Relaxed point defects in AgNa3Y4S4Se4 (Cm)

Each is one defect in a periodic cell, named by the atoms that it adds and removes. Nearby atoms may have rearranged, and its site needn't be the most stable one. Unless it was free, the lattice is the bulk crystal's, which may come from another functional.

Se in place of one Ag atom (Ag3Na12S16Se17Y16, charge +1), loosely relaxed in r2SCAN:
64
Lattice="-4.7317 -8.0865 6.5914 -4.7317 8.0865 6.5914 -9.6103 0 -6.6238" pbc="T T T"
Se -9.535 -0.024 -5.331
Y -12.012 -4.104 -3.254
Y -12.016 -0.007 -3.264
Y -12.002 4.122 -3.25
S -9.81 -4.007 -1.703
Se -13.13 -1.999 -1.675
Se -13.124 2.003 -1.685
S -9.802 4.011 -1.693
S -9.823 0.007 -1.63
S -2.675 -0.009 -1.64
Y -3.731 -2.009 -0.103
Na -7.217 0.002 -0.057
Y -3.705 1.998 -0.108
Y -10.761 -2.025 -0.026
Y -10.76 2.035 -0.021
Ag -6.782 -4.042 0.263
Ag -14.018 0.02 0.3
S -11.719 -4.061 1.55
S -11.735 4.079 1.545
Se -8.388 -2.036 1.585
S -11.711 0 1.613
S -4.556 0.005 1.598
Se -8.387 2.044 1.582
Se -8.361 6.034 1.59
Y -9.522 -4.041 3.232
Y -16.669 -0.009 3.23
Y -9.54 4.031 3.231
Na -13.111 -5.974 3.343
Na -13.097 -2.045 3.265
Na -5.972 -1.991 3.309
Y -9.508 0.01 3.278
Na -5.974 1.998 3.306
Na -13.101 2.052 3.255
Na -13.139 5.986 3.347
Se -10.717 -6.056 4.874
Se -10.656 -2.051 4.918
Se -17.806 -1.979 4.924
S -14.46 0.004 4.893
S -7.363 -0.004 4.942
Se -17.798 1.98 4.914
Se -10.671 2.048 4.919
S -7.377 4.065 4.946
Se -10.733 6.061 4.861
S -7.362 -4.065 4.951
Na -4.698 -4.042 6.522
Y -15.414 -2.035 6.491
Na -11.877 -0.012 6.54
Y -15.402 2.049 6.495
Y -8.312 2.013 6.546
Na -4.73 4.036 6.504
Y -8.3 -2.019 6.557
Ag -11.493 -4.045 6.817
Se -6.01 -6.074 8.104
S -16.316 0.025 8.111
Se -6.066 6.048 8.086
S -9.229 -4.081 8.215
Se -5.933 -2.059 8.199
S -9.26 -0.002 8.176
Se -13.08 2.046 8.173
Se -5.948 2.051 8.2
S -9.245 4.065 8.211
Y -14.203 0.004 9.833
Na -10.665 -1.969 9.927
Na -10.665 1.962 9.928

Se in place of one Ag atom (Ag3Na12S16Se17Y16, charge +2, atomic moments summing to 0.7 μB), loosely relaxed in r2SCAN:
64
Lattice="-4.7317 -8.0865 6.5914 -4.7317 8.0865 6.5914 -9.6103 0 -6.6238" pbc="T T T"
Se -9.293 0.111 -6.211
Se -10.683 1.837 -5.047
S -9.8 -4 -1.693
S -9.817 0.004 -1.658
Se -13.113 2.046 -1.709
S -9.819 4.045 -1.675
Se -13.145 -2.036 -1.642
S -2.547 -0.02 -1.569
Y -3.645 -2.061 0.014
Y -10.761 -2.014 -0.019
Na -7.193 0.001 -0.015
Y -10.77 2.018 -0.025
Y -3.616 2.002 -0.029
Ag -13.965 0.039 0.226
S -12.088 -7.998 1.442
Se -8.447 -6.103 1.616
S -11.734 -4.068 1.57
Se -8.39 -2.065 1.593
S -11.712 0.004 1.62
S -4.569 0.008 1.607
Se -8.396 2.072 1.586
S -11.743 4.074 1.559
Se -8.443 6.089 1.61
Se -1.305 -2.044 1.661
Y -16.649 0.025 3.184
Y -9.536 -4.043 3.262
Y -16.724 -3.95 3.345
Na -13.101 -2.023 3.282
Na -5.983 -2.003 3.326
Y -9.509 -0.004 3.284
Na -13.117 2.043 3.269
Na -5.982 1.982 3.313
Y -16.701 4.036 3.256
Y -9.559 4.044 3.273
Na -13.167 5.985 3.331
Na -5.953 6.057 3.285
Na -13.112 -5.941 3.424
Y -2.455 -0.057 3.371
Se -17.808 2.025 4.846
Se -10.654 -6.104 4.911
Se -10.68 -2.065 4.948
Se -17.854 -1.933 4.943
S -7.368 -0.011 4.945
Se -10.695 2.041 4.928
Se -10.691 6.108 4.889
S -7.353 -4.087 4.975
S -14.527 -0.001 4.972
S -7.376 4.054 4.966
Y -15.437 -2.088 6.503
Y -15.409 2.139 6.459
Na -4.721 -4.058 6.558
Y -8.299 -2.02 6.551
Na -11.898 -0.002 6.561
Y -8.329 1.996 6.551
Na -4.773 4.052 6.56
Ag -11.46 -4.1 6.802
Ag -11.475 4.128 6.761
S -9.209 -4.092 8.238
Se -5.943 -2.057 8.229
S -9.271 -0.024 8.189
Se -5.935 2.013 8.176
S -9.296 4.02 8.23
Na -10.672 2.011 9.861
Y -14.041 -0.011 10.007

Se in place of one Y atom (Ag4Na12S16Se17Y15, charge +1), loosely relaxed in r2SCAN:
64
Lattice="-4.7317 -8.0865 6.5914 -4.7317 8.0865 6.5914 -9.6103 0 -6.6238" pbc="T T T"
Na -8.398 -2.021 -3.327
Na -8.389 2.005 -3.317
S -2.792 -0.011 -1.81
Se -13.113 -2.013 -1.684
Se -5.9 -1.891 -1.748
Se -5.906 1.924 -1.707
Se -13.116 2.012 -1.682
S -9.804 -4.057 -1.647
S -9.801 -0.01 -1.64
S -9.798 4.06 -1.639
Y -10.764 2.036 -0.054
Y -10.76 -2.052 -0.04
Na -7.198 0.003 -0.02
Y -3.61 2.033 0.003
Y -10.787 6.077 -0.017
Ag -6.788 3.911 0.133
Ag -13.938 0.02 0.23
Ag -6.941 -4.202 0.428
S -11.727 -4.059 1.59
Se -8.37 -2.076 1.584
Se -1.238 -1.996 1.598
S -11.684 -0.003 1.621
S -4.558 -0.01 1.587
Se -1.226 1.973 1.578
Se -8.378 2.084 1.594
S -11.731 4.036 1.588
Se -8.441 6.181 1.717
Y -16.662 -4.059 3.266
Y -9.543 -4.072 3.266
Na -13.139 -2.054 3.293
Na -5.959 -1.996 3.326
Y -9.533 -0.014 3.291
Y -2.373 0.005 3.288
Na -13.148 2.048 3.298
Na -5.954 1.992 3.321
Y -16.674 4.022 3.279
Y -9.551 4.057 3.265
Na -5.939 6.049 3.275
Se -9.437 8.012 3.376
Se -17.857 -2.007 4.905
S -7.399 0.001 4.93
Se -17.868 1.994 4.917
S -7.366 -4.058 4.972
Se -10.71 -2.081 4.963
S -14.535 -0.012 4.951
Se -10.702 2.085 4.952
S -7.374 4.047 4.965
Na -4.732 -4.043 6.583
Y -8.314 -2.006 6.562
Na -11.911 0.002 6.564
Y -15.504 1.996 6.575
Y -8.314 2 6.573
Na -4.732 4.042 6.581
Y -8.334 6.044 6.594
Ag -18.632 -0.015 6.819
S -9.288 -4.049 8.209
Se -5.959 -2.007 8.21
S -16.424 -0.018 8.236
S -9.295 -0.007 8.186
Se -5.955 2 8.197
S -9.29 4.049 8.201
Se -13.159 1.923 8.28
Y -7.096 0.009 9.865
Na -10.679 2.006 9.882

Se in place of one Y atom (Ag4Na12S16Se17Y15, charge -1), loosely relaxed in r2SCAN:
64
Lattice="-4.7317 -8.0865 6.5914 -4.7317 8.0865 6.5914 -9.6103 0 -6.6238" pbc="T T T"
Se -10.799 2.009 -4.951
Y -12.002 -4.05 -3.283
Y -11.961 -0.002 -3.323
Na -8.427 -2.09 -3.249
S -9.823 -4.022 -1.658
Se -13.112 2.008 -1.665
S -9.815 4.005 -1.67
Se -13.113 -1.992 -1.631
S -9.782 0 -1.617
S -2.611 -0.025 -1.616
Se -6.098 -2.189 -1.372
Ag -0.528 -0.01 -0.227
Na -14.306 -4.052 -0.003
Y -10.739 -2.022 0.004
Y -3.553 -1.964 -0.009
Na -7.135 0.075 0.014
Y -10.745 2.022 -0.009
Y -10.697 5.991 -0.045
Ag -13.986 0.049 0.269
Ag -6.945 -4.052 0.406
Se -8.334 -5.997 1.576
S -11.703 -4.048 1.604
S -11.707 0.001 1.633
S -4.537 0.027 1.634
Se -8.406 2.108 1.625
S -11.766 4.033 1.57
Se -8.403 -1.994 1.655
Se -1.212 -2.034 1.687
Se -10.076 7.158 2.815
Y -9.582 4.19 3.239
Y -9.494 -4.123 3.294
Y -16.693 -4.029 3.263
Na -13.099 -2.055 3.334
Na -5.945 -1.982 3.323
Y -16.681 -0.001 3.283
Y -9.487 0.079 3.291
Na -13.104 2.045 3.317
Na -5.959 2.068 3.296
Na -13.067 -6.027 3.352
Se -10.61 -1.99 4.903
Se -10.638 2.097 4.915
Se -10.655 -6.039 4.969
S -7.299 -4.03 4.988
Se -17.813 -1.994 4.952
S -14.488 -0.005 4.981
S -7.342 0.034 4.969
Se -17.8 1.965 5.002
S -7.359 4.103 4.955
Y -8.309 -6.1 6.522
Ag -11.39 -4.097 6.598
Y -8.284 -1.999 6.581
Na -11.857 0.072 6.598
Y -15.355 2.078 6.583
Y -8.306 2.058 6.566
Na -4.731 4.05 6.59
Se -12.87 -2.249 7.909
S -9.232 -4.025 8.228
Se -5.921 -1.989 8.233
S -16.501 -0.071 8.169
S -9.251 0.026 8.199
Se -5.951 2.021 8.247
S -9.253 4.044 8.241
Na -10.687 -1.952 9.885
Na -10.727 1.948 9.918

Se in place of one Y atom (Ag4Na12S16Se17Y15, charge -3), loosely relaxed in r2SCAN:
64
Lattice="-4.7317 -8.0865 6.5914 -4.7317 8.0865 6.5914 -9.6103 0 -6.6238" pbc="T T T"
Se -10.829 -2.016 -4.918
Se -10.833 2.01 -4.917
Y -11.935 -4.055 -3.259
Y -11.96 -0.002 -3.289
Y -11.933 4.048 -3.269
Na -8.355 -2.04 -3.211
Na -8.353 2.037 -3.212
S -9.817 -4.047 -1.59
Se -13.11 -2.004 -1.614
S -9.785 -0.002 -1.586
S -2.586 0.006 -1.594
Se -13.112 2.003 -1.62
S -9.818 4.044 -1.591
Ag -0.499 -0.044 -0.227
Na -14.31 -4.083 0.023
Y -10.725 -2.052 0.033
Y -3.592 -1.984 -0.039
Na -7.134 -0.001 -0.037
Y -10.733 2.048 0.032
Y -3.586 1.994 -0.037
Na -14.311 4.081 0.02
Ag -13.992 0.013 0.289
Se -8.155 -5.706 1.411
Se -8.152 5.684 1.398
Se -15.524 -2 1.634
S -4.537 0.005 1.649
Se -15.527 2.001 1.631
Se -8.413 1.989 1.645
S -11.717 -4.074 1.653
Se -8.41 -1.991 1.651
S -11.713 -0.003 1.652
S -11.724 4.07 1.651
Y -9.474 -4.124 3.306
Na -5.94 -2.027 3.292
Y -16.687 0.005 3.312
Y -9.46 0.003 3.299
Na -5.945 2.037 3.29
Y -9.479 4.126 3.3
Na -13.082 -2.08 3.386
Na -13.09 2.077 3.392
Se -17.831 -2.014 4.914
Se -10.578 -1.983 4.917
Se -17.833 2.015 4.918
Se -10.583 1.985 4.914
Se -10.658 -6.004 5.019
S -7.281 -4.039 5.013
S -14.483 -0.004 4.955
S -7.289 0.003 4.998
S -7.286 4.05 5.01
Se -10.671 5.986 5.03
Ag -11.374 -4.097 6.645
Y -8.287 -2.018 6.594
Y -8.292 2.029 6.591
Y -15.435 -1.944 6.69
Na -11.936 -0.004 6.718
Y -15.434 1.93 6.699
Ag -11.372 4.087 6.68
S -17.174 -0.003 7.81
S -9.247 0.005 8.214
S -9.184 -4.026 8.265
S -9.177 4.04 8.266
Se -15.116 -0.012 8.712
Na -10.743 -1.967 9.881
Na -10.739 1.971 9.894

Se in place of one Y atom (Ag4Na12S16Se17Y15, charge -5), loosely relaxed in r2SCAN:
64
Lattice="-4.7317 -8.0865 6.5914 -4.7317 8.0865 6.5914 -9.6103 0 -6.6238" pbc="T T T"
Na -8.269 -1.835 -3.374
Na -8.237 1.801 -3.386
Y -11.987 0.001 -3.254
Y -11.91 -4.05 -3.248
Y -11.906 4.052 -3.243
S -9.82 -4.017 -1.585
Se -13.132 -2.013 -1.586
Se -5.886 -1.987 -1.61
S -9.807 -0.002 -1.565
Se -13.134 2.014 -1.588
Se -5.878 1.987 -1.603
S -9.819 4.019 -1.572
S -2.545 0.003 -1.544
Ag -0.466 -0.011 -0.269
Na -14.287 -4.152 0.046
Y -10.727 -2.081 0.042
Y -3.574 -1.984 -0.012
Na -7.154 0.001 -0.007
Y -3.571 1.99 -0.005
Y -10.734 2.076 0.043
Na -14.283 4.151 0.05
Ag -14.01 -0.002 0.31
Se -8.077 -5.487 1.318
Se -8.08 5.486 1.324
Se -15.519 -2.011 1.611
S -11.747 -4.066 1.678
Se -8.443 -1.95 1.692
S -11.737 -0.003 1.664
S -4.568 0.001 1.67
Se -8.446 1.953 1.685
S -11.744 4.068 1.684
Se -1.283 -2.012 1.764
Se -1.28 2.014 1.767
Y -9.492 -4.161 3.281
Na -5.959 -2.066 3.299
Y -16.679 -0.005 3.318
Y -9.527 0.004 3.328
Na -5.963 2.064 3.298
Y -9.49 4.154 3.293
Na -13.116 -2.108 3.448
Na -13.117 2.103 3.448
Se -17.826 -2.04 4.842
Se -17.819 2.039 4.843
Se -10.584 -2.011 4.939
S -14.488 0.002 4.916
Se -10.593 2.007 4.941
S -7.295 -4.051 5.02
S -7.319 -0.002 5.002
S -7.289 4.056 5.022
Ag -11.342 -4.253 6.591
Y -8.296 -2.03 6.61
Y -8.304 2.036 6.601
Ag -11.335 4.25 6.583
Y -15.478 -1.828 6.792
Y -15.469 1.822 6.807
Na -12.115 -0.004 6.893
S -17.435 -0.002 7.568
S -9.261 0.004 8.203
Se -5.914 2.007 8.235
S -9.179 -4.037 8.266
S -9.178 4.038 8.264
Se -14.594 -0.011 8.674
Na -10.762 -1.959 9.879
Na -10.768 1.959 9.877

Se in place of one Y atom (Ag4Na12S16Se17Y15, charge -2, atomic moments summing to 0.7 μB), loosely relaxed in r2SCAN:
64
Lattice="-4.7317 -8.0865 6.5914 -4.7317 8.0865 6.5914 -9.6103 0 -6.6238" pbc="T T T"
Se -10.827 -2.025 -4.9
Se -10.827 2.024 -4.898
Y -11.959 -4.057 -3.266
Y -11.954 -0.001 -3.279
Y -11.959 4.061 -3.271
Na -8.364 -2.062 -3.205
Na -8.358 2.043 -3.206
S -9.828 -4.048 -1.611
Se -13.11 -2.007 -1.613
S -9.783 -0.002 -1.575
S -2.582 0.01 -1.607
Se -13.11 2.01 -1.615
S -9.826 4.044 -1.612
Ag -0.555 -0.033 -0.198
Na -14.313 -4.083 0.022
Y -10.737 -2.056 0.023
Y -3.561 -1.98 -0.029
Na -7.122 -0.003 -0.027
Y -3.557 1.99 -0.021
Y -10.74 2.051 0.023
Na -14.314 4.084 0.02
Ag -13.979 0.013 0.3
S -12.359 8.052 1.295
Se -8.143 -5.728 1.414
Se -8.145 5.719 1.408
S -11.71 -4.082 1.643
Se -15.533 -2.004 1.629
S -11.708 4.074 1.643
Se -8.398 -2.022 1.651
S -11.694 -0.002 1.651
S -4.523 0.003 1.651
Se -8.397 2.018 1.651
Y -9.492 -4.127 3.312
Na -5.93 -2.028 3.309
Y -16.688 0 3.3
Y -9.461 -0.004 3.303
Na -5.929 2.037 3.306
Y -9.495 4.125 3.312
Na -13.093 -2.076 3.361
Na -13.095 2.075 3.364
Se -17.817 -2.006 4.932
Se -10.598 -2.016 4.929
S -14.475 -0.003 4.93
Se -17.82 2.012 4.925
Se -10.597 2.01 4.924
Se -10.646 -6.002 5.034
S -7.293 -4.047 5.005
S -7.313 0.002 4.986
S -7.295 4.049 5.003
Se -10.654 5.991 5.034
Y -8.28 -2.022 6.597
Y -8.282 2.028 6.599
Ag -11.528 -4.164 6.657
Y -15.417 -1.955 6.654
Na -11.903 -0.001 6.659
Y -15.428 1.945 6.653
Ag -11.506 4.144 6.674
S -9.246 0.003 8.206
S -9.203 4.041 8.247
S -9.208 -4.029 8.25
Se -5.924 2.004 8.253
Se -14.989 0.022 8.707
Na -10.708 -1.964 9.903
Na -10.707 1.97 9.906

Se in place of one Y atom (Ag4Na12S16Se17Y15, charge -4, atomic moments summing to 0.7 μB), loosely relaxed in r2SCAN:
64
Lattice="-4.7317 -8.0865 6.5914 -4.7317 8.0865 6.5914 -9.6103 0 -6.6238" pbc="T T T"
Y -11.916 -4.039 -3.252
Na -8.3 -1.908 -3.316
Y -11.977 -0.008 -3.268
Na -8.283 1.887 -3.327
Y -11.92 4.058 -3.256
S -9.815 -4.04 -1.588
Se -5.916 -2.052 -1.573
Se -13.125 -2.008 -1.595
S -9.793 0.002 -1.579
Se -13.119 2.01 -1.604
Se -5.906 2.041 -1.575
S -9.826 4.03 -1.584
S -2.537 0.003 -1.546
Ag -0.428 -0.012 -0.222
Na -14.291 -4.128 0.029
Y -10.724 -2.069 0.023
Y -3.588 -1.98 -0.015
Na -7.143 -0.001 -0.014
Y -3.582 1.989 -0.017
Y -10.729 2.063 0.035
Na -14.299 4.123 0.027
Ag -14.006 0.002 0.315
Se -8.124 -5.625 1.374
Se -8.121 5.612 1.37
Se -15.517 -2.012 1.613
S -11.729 -4.064 1.664
Se -8.423 -1.981 1.672
Se -1.256 -2.016 1.734
S -11.718 -0.008 1.652
S -4.561 0.008 1.667
Se -8.421 1.98 1.664
Se -1.259 2.018 1.745
S -11.735 4.068 1.663
Y -9.488 -4.148 3.302
Na -5.95 -2.044 3.306
Y -16.678 -0.011 3.305
Y -9.493 0.008 3.31
Na -5.961 2.056 3.309
Y -9.492 4.139 3.299
Na -13.104 -2.11 3.417
Na -13.102 2.093 3.398
Se -17.825 -2.028 4.875
Se -10.58 -1.998 4.923
S -14.482 0.002 4.934
Se -17.815 2.029 4.867
Se -10.592 1.998 4.923
S -7.293 -4.045 5.022
S -7.308 -0.002 4.999
S -7.298 4.058 5.021
Ag -11.366 -4.162 6.625
Y -8.293 -2.02 6.611
Y -8.304 2.027 6.596
Ag -11.359 4.153 6.639
Y -15.47 -1.883 6.739
Na -12.024 -0.004 6.751
Y -15.468 1.873 6.754
S -17.328 -0.008 7.644
S -9.258 0.008 8.213
Se -5.921 2.009 8.243
S -9.184 -4.034 8.268
S -9.181 4.036 8.267
Se -14.855 -0.007 8.716
Na -10.745 -1.963 9.891
Na -10.747 1.966 9.897

Na in place of one S atom (Ag4Na13S15Se16Y16, charge +1), loosely relaxed in r2SCAN:
64
Lattice="-4.7317 -8.0865 6.5914 -4.7317 8.0865 6.5914 -9.6103 0 -6.6238" pbc="T T T"
Na -7.673 -0.009 -3.13
S -9.852 -4.083 -1.674
Se -13.142 -2.001 -1.694
S -9.834 0.003 -1.66
Se -13.134 2.008 -1.699
S -9.853 4.073 -1.688
S -2.53 0.007 -1.608
Y -10.776 -2.019 -0.081
Y -10.767 2.023 -0.072
Na -7.025 -0.013 0.121
Ag -14.003 0.016 0.189
S -11.715 -4.001 1.525
Se -8.382 2.058 1.545
S -11.707 4.008 1.522
Se -8.397 -2.053 1.556
Se -1.235 -2.006 1.62
S -11.71 -0.002 1.575
S -4.574 0.006 1.553
Se -1.26 2.019 1.624
Na -13.261 -5.45 3.139
Y -9.533 -4.043 3.22
Na -13.152 -1.929 3.244
Y -9.512 0.02 3.235
Y -2.391 -0.005 3.25
Y -9.521 4.038 3.216
Na -13.249 5.434 3.155
Y -2.41 -4.05 3.28
Na -5.971 -1.992 3.303
Na -13.143 1.929 3.252
Na -5.969 2.006 3.297
Se -10.702 -6.143 4.786
Se -10.678 6.133 4.794
S -7.386 -4.045 4.932
Se -17.867 -1.982 4.923
Se -10.691 -2.045 4.873
S -14.541 0.005 4.942
S -7.392 0.001 4.914
Se -17.867 1.996 4.91
Se -10.691 2.066 4.883
S -7.373 4.059 4.933
Na -4.811 -4.044 6.519
Y -15.484 -2.069 6.479
Y -8.336 -1.998 6.545
Na -11.907 0 6.482
Y -8.332 2.009 6.533
Y -15.509 2.063 6.483
Na -4.802 4.048 6.52
Y -8.298 -6.054 6.566
Ag -11.441 -4.154 6.63
Y -8.293 6.058 6.576
Ag -11.561 4.025 6.807
Ag -17.605 -0.033 7.256
Se -13.136 -2.033 8.133
S -9.326 0.011 8.15
Se -13.148 2.025 8.13
S -9.316 -4.044 8.177
Se -5.984 -1.998 8.188
Se -5.984 2.005 8.194
S -9.306 4.057 8.171
Y -7.145 -4.014 9.869
Na -10.647 -2.04 9.858
Y -13.919 -0.007 9.888
Y -7.142 -0.002 9.86
Na -10.66 2.034 9.868

Na in place of one S atom (Ag4Na13S15Se16Y16, charge +3), loosely relaxed in r2SCAN:
64
Lattice="-4.7317 -8.0865 6.5914 -4.7317 8.0865 6.5914 -9.6103 0 -6.6238" pbc="T T T"
Na -9.603 0.001 -6.354
Se -10.828 -2.013 -4.863
Se -10.833 2.012 -4.861
Y -11.953 -4.03 -3.274
Y -11.948 4.037 -3.272
Y -12.011 -0.004 -3.201
Na -8.42 -2.147 -3.115
Na -8.417 2.149 -3.121
S -9.735 -3.98 -1.644
Se -13.105 -2.038 -1.574
Se -5.896 -1.928 -1.644
S -9.76 0.001 -1.572
Se -5.899 1.928 -1.645
Se -13.102 2.038 -1.579
S -9.728 3.973 -1.642
S -2.454 -0.002 -1.386
Y -10.552 -5.845 -0.12
Y -10.554 5.842 -0.125
Na -14.315 -4.082 0.032
Na -14.315 4.08 0.032
Y -3.594 -2.063 0.145
Y -10.748 -1.988 0.055
Na -7.175 0 0.076
Y -10.748 1.989 0.058
Y -3.593 2.06 0.139
Ag -6.708 -3.925 0.169
Ag -13.923 0.006 0.232
S -11.696 -4.12 1.617
Se -15.49 -2.038 1.646
Se -15.491 2.036 1.648
S -11.698 4.121 1.617
Se -8.421 -6.095 1.691
Se -8.368 -2.09 1.671
S -11.68 -0.004 1.705
S -4.554 0.001 1.677
Se -8.366 2.09 1.669
Se -8.428 6.094 1.693
Na -6.059 5.562 3.247
Na -6.051 -5.574 3.258
Na -13.036 -2.052 3.303
Y -16.447 -0.003 3.274
Na -13.035 2.054 3.301
Y -9.546 -4.044 3.36
Na -5.946 -1.921 3.402
Y -9.461 0.005 3.352
Na -5.945 1.92 3.401
Y -9.55 4.04 3.36
Se -17.746 -1.972 5.02
Se -10.656 -2.047 5.019
S -7.341 -0.002 5.038
Se -17.744 1.971 5.016
Se -10.658 2.046 5.021
S -7.358 -4.054 5.066
S -14.455 -0.001 5.147
S -7.361 4.055 5.066
Y -8.26 -2.019 6.624
Na -11.839 -0.001 6.646
Y -8.261 2.018 6.622
Ag -11.437 -4.153 6.746
S -9.209 0.002 8.243
S -9.255 -4.049 8.291
S -9.257 4.042 8.29
Y -13.89 0.003 10.105
Ag -9.786 -0.008 10.61

Na in place of one S atom (Ag4Na13S15Se16Y16, charge +2, atomic moments summing to 0.3 μB), relaxed in r2SCAN:
64
Lattice="-4.7317 -8.0865 6.5914 -4.7317 8.0865 6.5914 -9.6103 0 -6.6238" pbc="T T T"
Na -9.31 0 -6.216
Se -10.82 -2.007 -4.889
Se -10.827 2.005 -4.891
Y -11.919 -4.032 -3.276
Y -11.916 4.031 -3.28
Y -11.988 0 -3.225
Na -8.412 -2.14 -3.127
Na -8.416 2.136 -3.138
S -9.765 -4.024 -1.603
Se -13.096 -2.044 -1.594
Se -5.92 -1.964 -1.63
S -9.766 -0.002 -1.573
Se -13.095 2.044 -1.596
Se -5.928 1.963 -1.632
S -9.77 4.021 -1.608
S -2.587 0.007 -1.508
Y -10.604 -5.953 -0.037
Na -14.304 -4.081 0.04
Y -10.601 5.949 -0.039
Y -10.743 -2.004 0.053
Y -3.585 -2.035 0.096
Na -7.174 -0.001 0.073
Y -10.742 2.004 0.052
Y -3.587 2.036 0.096
Na -14.286 4.078 0.051
Ag -13.879 0.004 0.21
S -11.71 -4.093 1.633
Se -15.494 -2.035 1.635
Se -15.492 2.033 1.638
S -11.706 4.093 1.635
Se -8.377 -6.055 1.685
Se -8.371 -2.077 1.678
S -11.683 -0.002 1.705
S -4.554 0 1.674
Se -8.37 2.076 1.678
Se -8.382 6.053 1.687
Na -6.03 -5.586 3.266
Na -13.062 -2.05 3.334
Y -16.465 -0.002 3.267
Y -9.471 0.003 3.348
Na -13.06 2.049 3.339
Na -6.039 5.578 3.258
Y -9.552 -4.039 3.358
Na -5.943 -1.936 3.388
Na -5.942 1.936 3.389
Y -9.55 4.038 3.361
Se -17.76 -1.987 4.993
Se -10.657 -2.03 5.016
S -7.345 -0.001 5.04
Se -17.761 1.985 4.99
Se -10.655 2.032 5.019
S -7.358 -4.037 5.059
S -14.429 -0.001 5.08
S -7.354 4.038 5.061
Y -8.275 -2.014 6.636
Y -8.273 2.017 6.637
Ag -11.399 -4.123 6.734
Na -11.86 -0.001 6.658
Ag -11.42 4.124 6.755
S -9.238 -4.062 8.291
S -9.225 0.004 8.279
S -9.233 4.064 8.289
Y -14.093 -0.002 9.976
Ag -9.803 -0.01 10.724

Na in place of one Se atom (Ag4Na13S16Se15Y16, charge +1), loosely relaxed in r2SCAN:
64
Lattice="-4.7317 -8.0865 6.5914 -4.7317 8.0865 6.5914 -9.6103 0 -6.6238" pbc="T T T"
Na -8.373 -1.972 -3.359
Y -11.908 0.047 -3.418
S -9.828 -3.988 -1.704
Se -13.079 -1.93 -1.745
S -9.769 0.027 -1.692
S -2.611 0.031 -1.707
S -9.85 4.032 -1.697
Y -10.726 -2.009 -0.091
Na -7.124 0.03 -0.082
Y -10.726 2.051 -0.109
Ag -14.003 -8.002 0.251
S -11.697 -4.035 1.526
Se -8.361 -2.007 1.535
S -11.646 0.038 1.533
Se -8.378 2.076 1.526
S -11.721 4.068 1.515
S -4.525 0.038 1.561
Ag -13.957 -0.014 2.263
Na -13.105 -6.08 3.246
Y -9.477 -4.017 3.204
Na -5.928 -1.997 3.216
Y -9.457 0.029 3.22
Na -5.933 2.075 3.152
Y -9.492 4.077 3.205
Y -2.359 -3.987 3.258
Y -2.391 4.017 3.284
Na -13.008 -2.449 3.393
Na -13.023 2.459 3.37
Se -10.646 -6.012 4.862
Se -3.53 -6.023 4.915
S -7.317 -4.009 4.921
Se -10.622 -1.999 4.87
S -14.54 0.01 4.852
S -7.316 0.045 4.915
Se -10.644 2.056 4.865
S -7.325 4.053 4.914
Se -10.653 6.082 4.858
Se -3.546 6.051 4.928
Na -4.741 0.403 5.979
Y -8.29 -6.055 6.506
Na -4.706 -3.963 6.54
Y -15.493 -2.018 6.503
Y -8.302 -2.002 6.522
Na -11.903 0.013 6.478
Y -15.48 2.059 6.492
Y -8.335 2.056 6.525
Na -4.685 4.006 6.527
Y -8.285 6.111 6.5
Ag -11.446 4.1 6.705
Ag -11.488 -3.994 6.755
Se -13.113 -2.023 8.106
S -16.411 0.023 8.13
S -9.331 0.019 8.121
Se -13.104 2.071 8.109
Se -5.931 6.103 8.15
Se -5.93 -6.03 8.159
S -9.256 -4.031 8.176
Se -5.981 -2.009 8.235
Se -5.966 2.03 8.194
S -9.251 4.081 8.169
Na -10.709 -1.984 9.836
Y -14.215 0.029 9.806
Na -10.697 2.049 9.832
Y -7.273 0.01 9.887

Na in place of one Se atom (Ag4Na13S16Se15Y16, charge +3), relaxed in r2SCAN:
64
Lattice="-4.7317 -8.0865 6.5914 -4.7317 8.0865 6.5914 -9.6103 0 -6.6238" pbc="T T T"
Na -8.347 -1.955 -3.341
S -9.858 -3.972 -1.707
S -2.622 0.023 -1.701
S -9.85 0.097 -1.72
S -9.939 3.972 -1.741
Y -10.76 -6.015 -0.083
Y -10.747 -1.998 -0.101
Na -7.074 0.004 -0.055
Y -10.464 2.067 0.04
Na -14.306 4.078 -0.044
Ag -13.998 -7.945 0.235
Ag -6.806 -4.01 0.248
S -11.718 -4.018 1.514
Se -8.392 -1.993 1.527
S -11.657 0.093 1.478
S -11.696 4.025 1.478
S -4.49 0.045 1.594
Se -8.279 2.061 1.59
Ag -13.863 0.075 2.467
Y -2.19 -0.123 3.024
Na -5.988 2.056 3.134
Na -13.089 -6.085 3.222
Na -5.988 -6.046 3.239
Y -9.489 -4.025 3.194
Na -5.952 -2.018 3.193
Y -9.499 0.009 3.246
Y -9.472 4.095 3.24
Na -13.013 -2.501 3.4
Na -12.984 2.569 3.411
Se -3.465 -1.89 4.816
Se -10.667 -6.01 4.872
Se -3.555 -6.025 4.921
S -7.336 -3.996 4.925
Se -10.665 -2.003 4.864
S -14.565 0.009 4.884
S -7.331 0.042 4.892
Se -10.635 2.067 4.868
S -7.283 4.04 4.914
Se -10.656 6.062 4.867
Na -4.972 -0.01 6.239
Y -8.301 -6.053 6.48
Na -4.726 -3.963 6.491
Y -15.502 -2.021 6.502
Y -8.364 -1.987 6.483
Na -11.918 0.033 6.486
Y -8.347 2.056 6.524
Y -8.306 6.092 6.467
Ag -11.428 -3.945 6.754
Se -13.122 -2.038 8.096
Se -5.925 -1.902 8.143
S -16.432 0.004 8.123
S -9.327 0.022 8.119
Se -13.12 2.068 8.107
Se -5.876 6.04 8.091
Se -5.954 -6.011 8.193
S -9.233 -4.042 8.209
Se -5.934 2.026 8.171
S -9.247 4.081 8.154
Y -6.989 -3.838 9.656
Na -10.718 -1.965 9.835
Y -14.226 0.029 9.806
Y -7.106 4.057 9.844
Y -7.284 0.052 9.885
Se -8.256 -2.079 11.459
